Relaxed crystal structures

Rb3CeF6 (Fm-3m), relaxed in r2SCAN:
{"group": "Fm-3m", "cell": {"a": 9.813}, "sites": [["Rb", "4a", 0, 0, 0], ["Rb", "8c", 0.25, 0.25, 0.25], ["Ce", "4b", 0.5, 0.5, 0.5], ["F", "24e", 0.268, 0, 0]]}

Rb2KInF6 (Fm-3m), relaxed in r2SCAN:
{"group": "Fm-3m", "cell": {"a": 9.124}, "sites": [["K", "4a", 0, 0, 0], ["Rb", "8c", 0.25, 0.25, 0.25], ["In", "4b", 0.5, 0.5, 0.5], ["F", "24e", 0.273, 0, 0]]}

Rb2NaBiF6 (Fm-3m), relaxed in r2SCAN:
{"group": "Fm-3m", "cell": {"a": 8.984}, "sites": [["Na", "4a", 0, 0, 0], ["Rb", "8c", 0.25, 0.25, 0.25], ["Bi", "4b", 0.5, 0.5, 0.5], ["F", "24e", 0.2497, 0, 0]]}

Li6NBr3 (Fm-3m), relaxed in r2SCAN:
{"group": "Fm-3m", "cell": {"a": 8.961}, "sites": [["Br", "4a", 0, 0, 0], ["Br", "8c", 0.25, 0.25, 0.25], ["N", "4b", 0.5, 0.5, 0.5], ["Li", "24e", 0.2888, 0, 0]]}

Li6NI2Br (Fm-3m), relaxed in r2SCAN:
{"group": "Fm-3m", "cell": {"a": 9.248}, "sites": [["Br", "4a", 0, 0, 0], ["I", "8c", 0.25, 0.25, 0.25], ["N", "4b", 0.5, 0.5, 0.5], ["Li", "24e", 0.2928, 0, 0]]}

Li6NI2Cl (Fm-3m), relaxed in r2SCAN:
{"group": "Fm-3m", "cell": {"a": 9.062}, "sites": [["Cl", "4a", 0, 0, 0], ["I", "8c", 0.25, 0.25, 0.25], ["N", "4b", 0.5, 0.5, 0.5], ["Li", "24e", 0.2882, 0, 0]]}

Rb2KLuF6 (Fm-3m), relaxed in r2SCAN:
{"group": "Fm-3m", "cell": {"a": 9.24}, "sites": [["K", "4a", 0, 0, 0], ["Rb", "8c", 0.25, 0.25, 0.25], ["Lu", "4b", 0.5, 0.5, 0.5], ["F", "24e", 0.2707, 0, 0]]}

KSbKr2F6 (Fm-3m), relaxed in r2SCAN:
{"group": "Fm-3m", "cell": {"a": 9.386}, "sites": [["K", "4a", 0, 0, 0], ["Kr", "8c", 0.25, 0.25, 0.25], ["Sb", "4b", 0.5, 0.5, 0.5], ["F", "24e", 0.2978, 0, 0]]}

K(AsF6)Kr2 (Fm-3m), relaxed in r2SCAN:
{"group": "Fm-3m", "cell": {"a": 9.227}, "sites": [["K", "4a", 0, 0, 0], ["Kr", "8c", 0.25, 0.25, 0.25], ["As", "4b", 0.5, 0.5, 0.5], ["F", "24e", 0.3111, 0, 0]]}

SrPbKr2F6 (Fm-3m), relaxed in r2SCAN:
{"group": "Fm-3m", "cell": {"a": 9.124}, "sites": [["Sr", "4a", 0, 0, 0], ["Kr", "8c", 0.25, 0.25, 0.25], ["Pb", "4b", 0.5, 0.5, 0.5], ["F", "24e", 0.2715, 0, 0]]}

SrSnXe2F6 (Fm-3m), relaxed in r2SCAN:
{"group": "Fm-3m", "cell": {"a": 9.191}, "sites": [["Sr", "4a", 0, 0, 0], ["Xe", "8c", 0.25, 0.25, 0.25], ["Sn", "4b", 0.5, 0.5, 0.5], ["F", "24e", 0.283, 0, 0]]}

SrPtXe2F6 (Fm-3m), relaxed in r2SCAN:
{"group": "Fm-3m", "cell": {"a": 9.126}, "sites": [["Sr", "4a", 0, 0, 0], ["Xe", "8c", 0.25, 0.25, 0.25], ["Pt", "4b", 0.5, 0.5, 0.5], ["F", "24e", 0.2852, 0, 0]]}

Ar2KVF6 (Fm-3m), no spin, relaxed in r2SCAN:
{"group": "Fm-3m", "cell": {"a": 9.036}, "sites": [["K", "4a", 0, 0, 0], ["Ar", "8c", 0.25, 0.25, 0.25], ["V", "4b", 0.5, 0.5, 0.5], ["F", "24e", 0.3027, 0, 0]]}

Ar2KRuF6 (Fm-3m), relaxed in r2SCAN:
{"group": "Fm-3m", "cell": {"a": 9.156}, "sites": [["K", "4a", 0, 0, 0], ["Ar", "8c", 0.25, 0.25, 0.25], ["Ru", "4b", 0.5, 0.5, 0.5], ["F", "24e", 0.2959, 0, 0]]}
